Relaxed structures from a DFT study of Mn on Ga's site at the threading edge (a-type) dislocation in GaN (P63mc)

They can include metastable forms and reference structures, such as a clean host or a free molecule. Learned potentials proposed many of the starting structures, and made any amorphous part.

The defect in the dipole's cell (Ga339MnN340, charge -1, net moment 5 μB), relaxed in r2SCAN:
680
Lattice="27.1054 0 -0.0001 1.511 27.6512 -0.0001 0 0 10.3674" pbc="T T T"
Ga 26.247 1.754 -0.001
Ga 2.555 1.935 -0.001
Ga 9.426 1.946 -0.001
Ga 4.121 4.734 0.002
Ga 7.866 4.752 0.002
Ga 19.522 7.013 0
Ga 22.719 7.035 -0.001
Ga 16.334 7.075 -0.001
Ga 17.974 9.808 0.003
Ga 21.074 9.774 0.003
Ga 14.911 9.945 0.003
Ga 24.164 9.852 0.003
Ga 27.194 10.046 0.003
Ga 11.896 10.131 0.003
Ga 19.519 12.547 0.003
Ga 22.579 12.569 0.003
Ga 16.497 12.696 0.002
Ga 25.587 12.767 0.002
Ga 13.502 12.896 0.002
Ga 1.444 13.057 0.001
Ga 10.527 13.124 0.003
Ga 4.452 13.266 0.002
Ga 7.514 13.286 0.002
Ga 21.038 15.264 -0.001
Ga 18.054 15.427 0
Ga 24.018 15.471 0
Ga 15.078 15.663 0.002
Ga 26.981 15.766 0.001
Ga 12.08 15.863 0.004
Ga 2.895 15.973 0.003
Ga 9.047 16.015 0.005
Ga 5.969 16.056 0.004
Ga 16.726 18.412 0.004
Ga 25.334 18.472 0.004
Ga 13.699 18.605 0.003
Ga 1.272 18.682 0.003
Ga 10.623 18.747 0.004
Ga 4.378 18.796 0.003
Ga 7.506 18.816 0.004
Ga 9.116 21.542 0
Ga 5.893 21.558 0
Ga 7.505 24.285 -0.001
Ga 2.442 26.843 -0.001
Ga 12.553 26.839 -0.001
N 17.977 9.817 1.948
N 21.077 9.78 1.947
N 24.17 9.86 1.947
N 14.906 9.956 1.95
N 11.877 10.146 1.948
N 27.211 10.055 1.945
N 3.036 10.376 1.927
N 8.942 10.419 1.927
N 5.988 10.65 1.904
N 19.526 12.562 1.938
N 22.573 12.583 1.938
N 16.503 12.705 1.943
N 25.582 12.776 1.941
N 13.508 12.915 1.947
N 1.436 13.066 1.94
N 10.532 13.136 1.942
N 4.438 13.293 1.933
N 7.526 13.314 1.933
N 21.037 15.294 1.92
N 18.046 15.429 1.933
N 24.023 15.472 1.932
N 15.081 15.683 1.945
N 26.975 15.781 1.942
N 12.086 15.879 1.945
N 2.887 15.989 1.942
N 9.057 16.031 1.943
N 5.97 16.068 1.943
N 19.572 18.109 1.907
N 22.487 18.126 1.906
N 16.688 18.437 1.941
N 25.368 18.494 1.94
N 13.681 18.62 1.945
N 1.288 18.694 1.944
N 4.384 18.801 1.947
N 7.51 18.821 1.948
N 10.621 18.757 1.948
N 18.582 21.153 1.933
N 23.47 21.174 1.932
N 15.484 21.299 1.947
N 26.586 21.341 1.946
N 19.521 1.531 1.962
N 16.188 1.591 1.966
N 22.861 1.578 1.965
N 12.814 1.749 1.964
N 26.254 1.729 1.964
N 2.562 1.912 1.967
N 9.419 1.927 1.967
N 5.994 2.089 1.974
N 17.881 4.279 1.96
N 21.165 4.265 1.96
N 24.474 4.338 1.962
N 14.584 4.374 1.962
N 0.732 4.497 1.964
N 11.24 4.537 1.965
N 4.168 4.709 1.973
N 7.817 4.728 1.974
N 19.524 7.01 1.955
N 22.733 7.032 1.955
N 16.322 7.075 1.956
N 25.956 7.146 1.956
N 13.119 7.214 1.958
N 2.093 7.362 1.954
N 9.891 7.414 1.956
N 5.211 7.797 1.954
N 6.78 7.808 1.955
N 12.311 21.447 1.952
N 2.682 21.483 1.951
N 9.112 21.537 1.954
N 5.899 21.551 1.953
N 17.503 23.883 1.969
N 24.566 23.898 1.968
N 14.127 24.064 1.96
N 27.964 24.082 1.96
N 4.202 24.225 1.959
N 10.804 24.212 1.96
N 7.506 24.27 1.96
N 19.347 26.461 1.97
N 22.717 26.461 1.97
N 15.933 26.64 1.963
N 26.147 26.639 1.963
N 2.447 26.816 1.962
N 12.549 26.817 1.963
N 5.832 26.97 1.966
N 9.178 26.97 1.966
N 21.03 23.628 2.089
Ga 19.915 19.941 2.486
Ga 22.141 19.958 2.485
Ga 17.85 0.664 2.588
Ga 21.192 0.663 2.588
Ga 14.472 0.825 2.591
Ga 24.585 0.821 2.591
Ga 0.887 1 2.593
Ga 11.084 1.004 2.593
Ga 4.307 1.171 2.591
Ga 7.68 1.173 2.591
Ga 16.217 3.435 2.592
Ga 19.52 3.374 2.591
Ga 22.83 3.42 2.592
Ga 12.881 3.587 2.593
Ga 26.185 3.564 2.593
Ga 2.482 3.751 2.597
Ga 9.498 3.769 2.597
Ga 5.995 3.967 2.598
Ga 17.908 6.12 2.593
Ga 21.134 6.104 2.593
Ga 14.686 6.216 2.593
Ga 24.373 6.176 2.593
Ga 0.528 6.332 2.592
Ga 11.449 6.377 2.593
Ga 3.818 6.531 2.594
Ga 8.175 6.553 2.595
Ga 19.519 8.848 2.596
Ga 16.402 8.916 2.597
Ga 22.649 8.868 2.596
Ga 25.756 8.981 2.598
Ga 13.324 9.057 2.598
Ga 1.7 9.187 2.599
Ga 10.291 9.246 2.599
Ga 4.611 9.553 2.593
Ga 7.378 9.57 2.592
Ga 17.98 11.65 2.596
Ga 21.057 11.61 2.595
Ga 24.13 11.692 2.595
Ga 14.946 11.799 2.596
Ga 27.151 11.897 2.594
Ga 11.946 11.997 2.595
Ga 3.007 12.197 2.595
Ga 8.973 12.24 2.595
Ga 5.988 12.406 2.595
Ga 19.512 14.381 2.591
Ga 22.574 14.402 2.591
Ga 16.5 14.54 2.593
Ga 25.581 14.608 2.592
Ga 13.524 14.765 2.594
Ga 1.438 14.899 2.594
Ga 10.529 14.969 2.595
Ga 4.446 15.098 2.596
Ga 7.507 15.119 2.597
Ga 21.036 17.096 2.573
Ga 18.058 17.252 2.586
Ga 24.013 17.293 2.586
Ga 15.13 17.532 2.593
Ga 26.937 17.62 2.593
Ga 12.115 17.719 2.593
Ga 2.861 17.813 2.594
Ga 5.952 17.891 2.595
Ga 9.052 17.856 2.595
Ga 16.982 20.267 2.584
Ga 25.081 20.317 2.584
Ga 13.858 20.455 2.586
Ga 28.222 20.52 2.586
Ga 4.307 20.629 2.59
Ga 10.691 20.589 2.589
Ga 7.504 20.651 2.591
Ga 19.184 22.92 2.595
Ga 22.88 22.938 2.594
Ga 15.764 23.122 2.581
Ga 26.314 23.159 2.581
Ga 2.562 23.313 2.587
Ga 12.432 23.28 2.587
Ga 5.864 23.385 2.589
Ga 9.143 23.373 2.589
Ga 21.031 25.52 2.592
Ga 17.602 25.714 2.583
Ga 24.469 25.726 2.583
Ga 14.206 25.896 2.588
Ga 27.884 25.912 2.588
Ga 4.167 26.063 2.589
Ga 7.505 26.112 2.589
Ga 10.836 26.053 2.589
N 17.912 6.127 4.547
N 21.128 6.114 4.547
N 14.709 6.218 4.546
N 24.349 6.183 4.546
N 0.448 6.325 4.543
N 11.533 6.365 4.543
N 3.562 6.491 4.523
N 8.437 6.511 4.524
N 19.516 8.843 4.54
N 16.403 8.906 4.541
N 22.643 8.863 4.54
N 13.341 9.042 4.54
N 25.741 8.97 4.538
N 1.662 9.167 4.534
N 10.333 9.223 4.536
N 4.539 9.538 4.505
N 7.453 9.555 4.505
N 17.969 11.632 4.535
N 21.056 11.595 4.534
N 24.14 11.674 4.534
N 14.938 11.782 4.538
N 27.158 11.881 4.535
N 11.942 11.977 4.539
N 3.004 12.191 4.526
N 8.979 12.234 4.527
N 5.989 12.37 4.515
N 19.5 14.35 4.523
N 22.588 14.371 4.522
N 16.493 14.526 4.532
N 25.59 14.596 4.53
N 13.516 14.744 4.538
N 1.445 14.887 4.533
N 10.522 14.956 4.536
N 4.454 15.081 4.531
N 7.5 15.102 4.531
N 21.038 17.016 4.491
N 18.083 17.245 4.515
N 23.991 17.289 4.515
N 15.144 17.514 4.537
N 26.924 17.607 4.535
N 12.117 17.706 4.54
N 2.858 17.803 4.537
N 9.048 17.846 4.54
N 5.949 17.883 4.539
N 20.244 19.859 4.538
N 21.816 19.871 4.537
N 17.123 20.247 4.542
N 24.944 20.301 4.54
N 13.898 20.448 4.546
N 28.183 20.518 4.545
N 4.296 20.632 4.545
N 10.7 20.588 4.546
N 7.502 20.653 4.546
N 17.843 0.702 4.557
N 21.198 0.703 4.557
N 14.467 0.853 4.555
N 24.588 0.855 4.555
N 0.889 1.031 4.557
N 11.083 1.03 4.557
N 4.313 1.206 4.562
N 7.674 1.205 4.562
N 19.519 3.397 4.553
N 22.83 3.445 4.553
N 16.216 3.457 4.553
N 12.887 3.604 4.554
N 26.179 3.587 4.553
N 2.471 3.767 4.561
N 9.511 3.781 4.562
N 5.995 4.028 4.574
N 19.188 22.939 4.578
N 22.878 22.959 4.576
N 15.769 23.128 4.551
N 26.31 23.169 4.55
N 2.561 23.329 4.55
N 12.432 23.292 4.551
N 5.864 23.399 4.55
N 9.142 23.385 4.551
N 21.032 25.593 4.581
N 17.597 25.744 4.553
N 24.473 25.76 4.552
N 14.202 25.92 4.554
N 27.887 25.941 4.553
N 4.172 26.092 4.555
N 7.505 26.134 4.555
N 10.83 26.078 4.556
Ga 4.884 7.714 5.088
Ga 7.111 7.73 5.09
Ga 19.52 1.548 5.183
Ga 16.19 1.61 5.182
Ga 22.858 1.601 5.182
Ga 12.82 1.768 5.183
Ga 26.246 1.753 5.183
Ga 2.554 1.934 5.183
Ga 9.427 1.945 5.183
Ga 5.995 2.12 5.18
Ga 17.882 4.29 5.182
Ga 21.161 4.277 5.182
Ga 14.593 4.384 5.181
Ga 24.464 4.353 5.181
Ga 0.709 4.508 5.179
Ga 11.263 4.544 5.178
Ga 4.121 4.734 5.185
Ga 7.867 4.752 5.186
Ga 19.522 7.012 5.183
Ga 22.719 7.035 5.183
Ga 16.335 7.075 5.183
Ga 25.91 7.146 5.181
Ga 13.167 7.21 5.181
Ga 1.945 7.352 5.182
Ga 10.043 7.401 5.182
Ga 17.974 9.808 5.187
Ga 21.074 9.774 5.187
Ga 14.911 9.945 5.186
Ga 24.164 9.852 5.187
Ga 27.194 10.046 5.187
Ga 11.896 10.131 5.187
Ga 3.012 10.375 5.182
Ga 8.969 10.416 5.182
Ga 5.99 10.575 5.171
Ga 19.519 12.547 5.187
Ga 22.579 12.569 5.187
Ga 16.497 12.696 5.186
Ga 25.587 12.768 5.185
Ga 13.502 12.898 5.186
Ga 1.443 13.058 5.185
Ga 10.527 13.125 5.186
Ga 4.451 13.266 5.185
Ga 7.514 13.287 5.186
Ga 21.038 15.263 5.183
Ga 18.054 15.427 5.184
Ga 24.018 15.471 5.184
Ga 15.08 15.666 5.185
Ga 26.979 15.769 5.185
Ga 12.081 15.864 5.187
Ga 2.894 15.974 5.187
Ga 9.047 16.015 5.188
Ga 5.969 16.056 5.187
Ga 19.648 18.102 5.179
Ga 22.414 18.119 5.179
Ga 16.733 18.419 5.186
Ga 25.327 18.48 5.186
Ga 13.701 18.607 5.187
Ga 1.27 18.684 5.187
Ga 10.624 18.747 5.188
Ga 4.377 18.796 5.187
Ga 7.506 18.816 5.187
Ga 18.845 21.115 5.181
Ga 23.213 21.138 5.18
Ga 15.573 21.288 5.181
Ga 26.5 21.335 5.18
Ga 12.338 21.448 5.182
Ga 2.654 21.489 5.182
Ga 9.117 21.542 5.184
Ga 5.892 21.558 5.184
Ga 21.031 23.704 5.193
Ga 17.52 23.897 5.182
Ga 24.551 23.916 5.182
Ga 14.141 24.077 5.18
Ga 27.949 24.101 5.18
Ga 4.197 24.243 5.182
Ga 10.807 24.227 5.182
Ga 7.506 24.285 5.182
Ga 19.344 26.492 5.185
Ga 22.72 26.494 5.185
Ga 15.942 26.66 5.183
Ga 26.137 26.664 5.183
Ga 2.441 26.842 5.183
Ga 12.554 26.838 5.183
Ga 5.834 26.993 5.182
Ga 9.175 26.991 5.182
N 19.521 1.529 7.148
N 16.187 1.592 7.147
N 22.862 1.579 7.147
N 26.255 1.73 7.147
N 12.813 1.75 7.148
N 17.881 4.279 7.144
N 21.165 4.265 7.144
N 24.475 4.338 7.145
N 14.583 4.374 7.146
N 0.732 4.498 7.148
N 11.24 4.538 7.149
N 19.524 7.01 7.139
N 22.733 7.032 7.139
N 16.322 7.075 7.14
N 25.956 7.146 7.14
N 13.119 7.215 7.141
N 2.093 7.362 7.138
N 9.891 7.414 7.139
N 5.211 7.797 7.138
N 6.78 7.808 7.138
N 17.977 9.817 7.132
N 21.077 9.78 7.131
N 24.17 9.86 7.13
N 14.906 9.956 7.133
N 11.877 10.146 7.132
N 27.211 10.055 7.129
N 3.036 10.376 7.11
N 8.942 10.419 7.111
N 5.988 10.65 7.088
N 19.526 12.562 7.122
N 22.573 12.583 7.122
N 16.503 12.705 7.127
N 25.582 12.776 7.125
N 13.508 12.915 7.131
N 1.437 13.066 7.123
N 10.532 13.136 7.125
N 4.438 13.293 7.116
N 7.526 13.314 7.117
N 21.037 15.295 7.104
N 18.046 15.43 7.116
N 24.023 15.473 7.115
N 15.081 15.682 7.128
N 26.976 15.78 7.125
N 12.086 15.879 7.129
N 2.887 15.989 7.125
N 9.057 16.031 7.127
N 5.97 16.068 7.126
N 19.572 18.111 7.092
N 22.487 18.128 7.092
N 16.687 18.435 7.122
N 25.369 18.493 7.12
N 13.681 18.62 7.129
N 1.288 18.693 7.127
N 4.384 18.8 7.13
N 7.51 18.821 7.132
N 10.621 18.757 7.131
N 18.575 21.141 7.103
N 23.477 21.162 7.103
N 15.482 21.298 7.131
N 26.588 21.34 7.13
N 12.31 21.447 7.135
N 2.683 21.483 7.135
N 9.112 21.537 7.137
N 5.9 21.551 7.137
N 17.483 23.891 7.139
N 24.586 23.906 7.138
N 14.123 24.065 7.14
N 27.968 24.084 7.14
N 4.203 24.225 7.142
N 10.802 24.213 7.143
N 7.506 24.27 7.143
N 19.335 26.464 7.149
N 22.73 26.464 7.149
N 15.929 26.641 7.147
N 26.151 26.641 7.146
N 2.448 26.817 7.146
N 12.548 26.818 7.146
N 5.832 26.97 7.149
N 9.177 26.97 7.149
N 2.562 1.913 7.15
N 9.419 1.928 7.151
N 5.994 2.09 7.157
N 4.168 4.709 7.157
N 7.817 4.728 7.158
N 21.031 23.638 7.176
Ga 19.914 19.944 7.679
Ga 22.141 19.96 7.678
Ga 17.847 0.666 7.78
Ga 21.195 0.665 7.78
Ga 14.47 0.826 7.776
Ga 24.586 0.823 7.776
Ga 0.888 1.001 7.777
Ga 11.084 1.004 7.777
Ga 4.308 1.172 7.774
Ga 7.68 1.173 7.774
Ga 16.216 3.435 7.776
Ga 19.52 3.374 7.777
Ga 22.831 3.42 7.776
Ga 12.88 3.588 7.777
Ga 26.185 3.565 7.777
Ga 2.482 3.751 7.781
Ga 9.498 3.769 7.781
Ga 5.995 3.967 7.781
Ga 17.908 6.12 7.777
Ga 21.134 6.104 7.777
Ga 14.686 6.216 7.777
Ga 24.373 6.176 7.777
Ga 0.528 6.332 7.776
Ga 11.449 6.377 7.776
Ga 3.818 6.531 7.777
Ga 8.175 6.553 7.779
Ga 19.519 8.848 7.78
Ga 16.402 8.916 7.781
Ga 22.649 8.868 7.78
Ga 25.756 8.981 7.781
Ga 13.324 9.057 7.781
Ga 1.7 9.187 7.782
Ga 10.291 9.246 7.783
Ga 4.611 9.553 7.776
Ga 7.378 9.57 7.776
Ga 17.98 11.65 7.78
Ga 21.057 11.61 7.778
Ga 24.13 11.692 7.779
Ga 14.946 11.799 7.78
Ga 27.151 11.897 7.778
Ga 11.946 11.997 7.779
Ga 3.007 12.197 7.778
Ga 8.973 12.24 7.779
Ga 5.988 12.406 7.778
Ga 19.512 14.381 7.775
Ga 22.574 14.402 7.775
Ga 16.5 14.54 7.776
Ga 25.581 14.609 7.775
Ga 13.524 14.765 7.777
Ga 1.438 14.898 7.777
Ga 10.529 14.969 7.779
Ga 4.446 15.098 7.78
Ga 7.507 15.119 7.78
Ga 21.036 17.096 7.758
Ga 18.058 17.252 7.77
Ga 24.013 17.294 7.77
Ga 15.128 17.531 7.776
Ga 26.938 17.618 7.776
Ga 12.114 17.718 7.777
Ga 2.862 17.813 7.778
Ga 5.952 17.89 7.778
Ga 9.052 17.856 7.778
Ga 16.976 20.261 7.771
Ga 25.087 20.311 7.771
Ga 1.119 20.519 7.77
Ga 13.855 20.454 7.77
Ga 4.308 20.629 7.773
Ga 10.69 20.588 7.773
Ga 7.503 20.651 7.774
Ga 19.118 22.908 7.784
Ga 22.945 22.927 7.783
Ga 15.751 23.122 7.768
Ga 26.327 23.159 7.768
Ga 2.565 23.313 7.77
Ga 12.429 23.28 7.77
Ga 5.865 23.385 7.772
Ga 9.143 23.373 7.772
Ga 21.031 25.549 7.79
Ga 17.594 25.717 7.777
Ga 24.477 25.73 7.777
Ga 14.203 25.897 7.773
Ga 27.887 25.913 7.773
Ga 4.168 26.064 7.773
Ga 7.505 26.112 7.773
Ga 10.835 26.053 7.773
N 17.832 0.716 9.744
N 21.21 0.717 9.744
N 14.464 0.856 9.739
N 24.591 0.858 9.739
N 0.89 1.032 9.74
N 11.081 1.031 9.741
N 4.314 1.206 9.745
N 7.674 1.206 9.745
N 19.519 3.4 9.737
N 22.834 3.45 9.737
N 16.212 3.461 9.737
N 12.886 3.606 9.738
N 26.18 3.588 9.737
N 2.471 3.768 9.745
N 9.511 3.782 9.745
N 17.912 6.128 9.731
N 21.128 6.115 9.731
N 14.708 6.22 9.73
N 24.35 6.185 9.729
N 0.448 6.325 9.726
N 11.533 6.366 9.727
N 3.562 6.491 9.707
N 8.437 6.511 9.708
N 19.516 8.843 9.724
N 16.403 8.907 9.724
N 22.644 8.864 9.723
N 13.341 9.043 9.723
N 25.742 8.971 9.721
N 1.662 9.167 9.718
N 10.332 9.223 9.72
N 4.539 9.538 9.688
N 7.453 9.555 9.689
N 17.969 11.632 9.719
N 21.056 11.595 9.718
N 24.14 11.674 9.717
N 14.938 11.782 9.722
N 27.158 11.881 9.719
N 11.941 11.976 9.722
N 3.005 12.191 9.71
N 8.979 12.233 9.711
N 5.989 12.37 9.699
N 19.5 14.35 9.707
N 22.588 14.371 9.706
N 16.493 14.526 9.716
N 25.59 14.596 9.714
N 13.514 14.742 9.722
N 1.447 14.884 9.716
N 10.521 14.956 9.72
N 4.454 15.08 9.714
N 7.5 15.101 9.715
N 21.038 17.017 9.675
N 18.082 17.244 9.699
N 23.992 17.287 9.699
N 15.139 17.508 9.721
N 26.93 17.601 9.718
N 12.115 17.704 9.724
N 2.861 17.802 9.721
N 9.047 17.845 9.723
N 5.95 17.882 9.722
N 20.239 19.865 9.726
N 21.82 19.877 9.725
N 17.102 20.229 9.727
N 24.965 20.283 9.726
N 13.89 20.445 9.73
N 28.191 20.515 9.728
N 4.298 20.631 9.729
N 10.697 20.587 9.73
N 7.502 20.653 9.729
N 19.052 22.902 9.716
N 23.013 22.926 9.715
N 15.738 23.128 9.736
N 26.341 23.17 9.735
N 2.569 23.329 9.734
N 12.423 23.292 9.735
N 5.865 23.399 9.734
N 9.14 23.385 9.734
N 17.592 25.745 9.743
N 21.032 25.676 9.724
N 24.479 25.761 9.742
N 14.198 25.922 9.738
N 27.891 25.943 9.738
N 4.173 26.092 9.739
N 7.505 26.134 9.738
N 10.829 26.078 9.739
N 5.995 4.028 9.758
Ga 4.884 7.714 10.272
Ga 7.111 7.73 10.274
Mn 21.03 23.626 10.331
Ga 19.52 1.547 10.362
Ga 16.187 1.615 10.366
Ga 22.861 1.605 10.366
Ga 12.819 1.768 10.366
Ga 5.995 2.121 10.364
Ga 17.881 4.29 10.365
Ga 21.162 4.278 10.365
Ga 14.591 4.386 10.364
Ga 24.466 4.355 10.365
Ga 0.71 4.509 10.363
Ga 11.263 4.545 10.362
Ga 25.91 7.147 10.365
Ga 13.167 7.211 10.364
Ga 1.945 7.352 10.365
Ga 10.042 7.401 10.366
Ga 3.012 10.375 10.366
Ga 8.969 10.416 10.366
Ga 5.99 10.574 10.354
Ga 19.647 18.104 10.36
Ga 22.416 18.122 10.36
Ga 18.813 21.118 10.363
Ga 23.244 21.143 10.362
Ga 15.564 21.287 10.362
Ga 26.51 21.333 10.362
Ga 12.334 21.448 10.366
Ga 2.658 21.489 10.366
Ga 17.498 23.885 10.362
Ga 24.572 23.905 10.362
Ga 14.129 24.077 10.365
Ga 27.961 24.102 10.365
Ga 4.2 24.244 10.366
Ga 10.803 24.228 10.366
Ga 19.362 26.49 10.359
Ga 22.702 26.492 10.359
Ga 15.943 26.66 10.366
Ga 26.137 26.665 10.366
Ga 5.834 26.994 10.366
Ga 9.175 26.992 10.366
